Relaxed structures: Fm-3m TaC(100) on Pmmn CuTe(001)

5 cells of TaC(100) on 4 of CuTe(001), with [011] along [100]; the film is strained by +1.4% and +1.2% in the plane and −0.1% along its normal. The learned potential PET-MAD placed the film on the substrate, for up to three pairs of terminations. DFT then relaxed up to 6 Å on each side of the interface, with the rest of the substrate held and the rest of the film rigid, and the same atoms of each slab alone.

The interface (30 C, 16 Cu, 30 Ta and 16 Te atoms), relaxed in r2SCAN+rVV10:
92
Lattice="3.1949 0 0 0 15.9377 0 0 0 38.4" pbc="T T F"
Te 1.595 3.972 6.827
Te 1.595 7.956 6.827
Te 1.595 11.94 6.827
Te 1.595 15.925 6.827
Cu 1.599 1.978 8.49
Cu 1.599 5.963 8.49
Cu 1.599 9.947 8.49
Cu 1.599 13.932 8.49
Cu 0.006 3.976 9.008
Cu 0.006 7.96 9.008
Cu 0.006 11.945 9.008
Cu 0.006 15.929 9.008
Te 3.192 1.985 10.662
Te 3.192 5.969 10.662
Te 3.192 9.953 10.662
Te 3.192 13.938 10.662
Te 1.593 3.977 13.772
Te 1.593 7.972 13.834
Te 1.593 15.92 13.838
Te 1.594 11.949 13.958
Cu 1.593 2 15.394
Cu 1.594 5.957 15.392
Cu 1.594 9.924 15.523
Cu 1.594 13.97 15.53
Cu 3.191 3.979 15.93
Cu 3.191 0.027 15.995
Cu 3.191 7.93 15.99
Cu 3.191 11.947 16.111
Te 3.191 2.048 17.615
Te 3.191 5.913 17.613
Te 3.192 9.858 17.721
Te 3.192 14.035 17.727
C 1.593 0.783 20.55
C 1.593 3.993 20.529
C 1.593 7.203 20.548
Ta 3.191 2.384 20.644
Ta 3.191 5.602 20.643
C 1.593 10.391 20.618
C 1.593 13.534 20.62
Ta 3.19 8.803 20.685
Ta 3.191 11.963 20.734
Ta 3.191 15.122 20.687
Ta 1.593 0.803 22.809
C 3.191 2.398 22.767
Ta 1.593 3.993 22.792
C 3.191 5.588 22.767
Ta 1.593 7.184 22.808
C 3.191 8.766 22.788
Ta 1.593 10.346 22.85
C 3.191 11.962 22.804
C 3.191 15.158 22.79
Ta 1.593 13.578 22.851
C 1.593 0.811 25.03
Ta 3.19 2.408 24.972
C 1.593 3.992 25.022
Ta 3.19 5.575 24.972
C 1.593 7.173 25.03
Ta 3.191 8.77 24.985
C 1.593 10.368 25.047
Ta 3.191 11.96 25
C 1.593 13.554 25.048
Ta 3.19 15.151 24.986
Ta 1.593 0.809 27.234
C 3.19 2.403 27.234
Ta 1.593 3.997 27.234
C 3.19 5.59 27.234
Ta 1.593 7.184 27.234
C 3.19 8.778 27.234
Ta 1.593 10.372 27.234
C 3.19 11.966 27.234
Ta 1.593 13.559 27.234
C 3.19 15.153 27.234
Ta 3.191 2.402 29.4
Ta 3.191 5.59 29.4
Ta 3.191 8.777 29.4
Ta 3.191 11.965 29.4
Ta 3.191 15.152 29.4
C 1.594 0.809 29.474
C 1.594 3.997 29.474
C 1.594 7.184 29.474
C 1.594 10.372 29.474
C 1.594 13.559 29.474
Ta 1.597 0.813 31.526
Ta 1.597 4 31.526
Ta 1.597 7.188 31.526
Ta 1.597 10.375 31.526
Ta 1.597 13.563 31.526
C 3.194 2.405 31.739
C 3.194 5.592 31.739
C 3.194 8.78 31.739
C 3.194 11.967 31.739
C 3.194 15.155 31.739

The strained slab of Fm-3m TaC(100) alone (30 C and 30 Ta atoms), relaxed in r2SCAN+rVV10:
60
Lattice="3.1949 0 0 0 15.9377 0 0 0 25.6" pbc="T T F"
C 1.588 0.799 7.194
C 1.588 3.986 7.194
C 1.588 7.174 7.194
C 1.588 10.361 7.194
C 1.588 13.549 7.194
Ta 3.186 2.392 7.391
Ta 3.186 5.58 7.391
Ta 3.186 8.767 7.391
Ta 3.186 11.955 7.391
Ta 3.186 15.142 7.391
Ta 1.588 0.798 9.511
C 3.186 2.392 9.452
Ta 1.588 3.986 9.511
C 3.186 5.58 9.452
Ta 1.588 7.173 9.511
C 3.186 8.767 9.452
Ta 1.588 10.361 9.511
C 3.186 11.955 9.452
Ta 1.588 13.549 9.511
C 3.186 15.142 9.452
C 1.589 0.801 11.708
Ta 3.186 2.395 11.654
C 1.589 3.989 11.708
Ta 3.186 5.582 11.654
C 1.589 7.176 11.708
Ta 3.186 8.77 11.654
C 1.589 10.364 11.708
Ta 3.186 11.958 11.654
C 1.589 13.551 11.708
Ta 3.186 15.145 11.654
Ta 1.589 0.799 13.906
C 3.186 2.393 13.906
Ta 1.589 3.986 13.906
C 3.186 5.58 13.906
Ta 1.589 7.174 13.906
C 3.186 8.768 13.906
Ta 1.589 10.361 13.906
C 3.186 11.955 13.906
Ta 1.589 13.549 13.906
C 3.186 15.143 13.906
C 1.59 0.799 16.146
Ta 3.187 2.392 16.072
C 1.59 3.986 16.146
Ta 3.187 5.579 16.072
C 1.59 7.174 16.146
Ta 3.187 8.767 16.072
C 1.59 10.361 16.146
Ta 3.187 11.954 16.072
C 1.59 13.549 16.146
Ta 3.187 15.142 16.072
Ta 1.593 0.802 18.198
Ta 1.593 3.99 18.198
Ta 1.593 7.177 18.198
Ta 1.593 10.365 18.198
Ta 1.593 13.552 18.198
C 3.19 2.394 18.411
C 3.19 5.582 18.411
C 3.19 8.769 18.411
C 3.19 11.957 18.411
C 3.19 15.144 18.411
